Relaxed structures: Fm-3m TiN(100) on P4/nmm SrHBr(001)

2 cells of TiN(100) on 1 of SrHBr(001), with [010] along [100]; the film is strained by −0.5% and −0.5% in the plane and +0.4% along its normal. The learned potential PET-MAD placed the film on the substrate, for up to three pairs of terminations. DFT then relaxed up to 6 Å on each side of the interface, with the rest of the substrate held and the rest of the film rigid, and the same atoms of each slab alone.

The interface (6 Br, 6 H, 12 N, 6 Sr and 12 Ti atoms), relaxed in r2SCAN+rVV10:
42
Lattice="4.2132 0 0 0 4.2132 0 0 0 48" pbc="T T F"
Br 2.106 0.003 7.31
Sr 0.001 2.108 8.587
H 0.002 0.003 9.924
H 2.102 2.108 9.923
Sr 2.1 0.002 11.273
Br 0 2.107 12.45
Br 2.107 0 14.646
Sr 0 2.107 15.808
H 0 0 17.17
H 2.107 2.107 17.17
Sr 2.107 0 18.531
Br 0 2.107 19.693
Br 2.107 0 21.889
Sr 4.212 2.107 23.062
H 4.211 0 24.43
H 2.104 2.106 24.43
Sr 2.104 0 25.794
Br 4.208 2.106 27.009
N 2.091 2.105 29.91
N 4.197 4.212 29.91
Ti 4.197 2.105 30.023
Ti 2.09 4.212 30.074
N 4.197 2.105 32.035
N 2.09 4.212 32.032
Ti 2.09 2.105 32.098
Ti 4.197 4.212 32.099
N 2.09 2.105 34.211
Ti 4.197 2.105 34.151
Ti 2.09 4.212 34.155
N 4.196 4.212 34.211
Ti 2.089 2.105 36.313
N 4.197 2.105 36.282
N 2.091 4.211 36.282
Ti 4.196 4.212 36.313
N 2.091 2.103 38.416
Ti 4.196 2.103 38.396
Ti 2.089 4.21 38.396
N 4.197 4.21 38.416
Ti 2.091 2.103 40.401
Ti 4.198 4.209 40.401
N 4.199 2.105 40.589
N 2.092 4.212 40.589

The slab of P4/nmm SrHBr(001) alone (6 Br, 6 H and 6 Sr atoms), relaxed in r2SCAN+rVV10:
18
Lattice="4.2132 0 0 0 4.2132 0 0 0 33.6" pbc="T T F"
Br 2.106 0.003 6.945
Sr 0.001 2.108 8.221
H 0.002 0.003 9.559
H 2.102 2.108 9.558
Sr 2.1 0.002 10.908
Br 0 2.107 12.085
Br 2.107 0 14.281
Sr 0 2.107 15.443
H 0 0 16.804
H 2.107 2.107 16.804
Sr 2.107 0 18.166
Br 0 2.107 19.328
Br 2.107 0 21.524
Sr 0 2.108 22.701
H 0.001 0 24.049
H 2.104 2.108 24.048
Sr 2.107 0 25.387
Br 4.212 2.106 26.655

The strained slab of Fm-3m TiN(100) alone (12 N and 12 Ti atoms), relaxed in r2SCAN+rVV10:
24
Lattice="4.2132 0 0 0 4.2132 0 0 0 24" pbc="T T F"
N 4.196 0.001 6.661
N 2.089 2.108 6.661
Ti 2.089 0.001 6.828
Ti 4.196 2.108 6.828
N 2.089 0.001 8.804
N 4.196 2.108 8.804
Ti 4.196 0.001 8.866
Ti 2.089 2.108 8.866
Ti 2.089 0.001 10.918
Ti 4.196 2.108 10.918
N 4.196 0.001 10.974
N 2.089 2.108 10.974
N 2.09 0.001 13.045
N 4.197 2.107 13.045
Ti 4.195 0.002 13.076
Ti 2.089 2.108 13.076
N 2.09 2.106 15.179
Ti 4.195 2.106 15.159
Ti 2.088 4.213 15.159
N 4.197 4.213 15.179
Ti 2.091 2.106 17.164
Ti 4.197 4.212 17.164
N 2.091 0.001 17.352
N 4.198 2.108 17.352
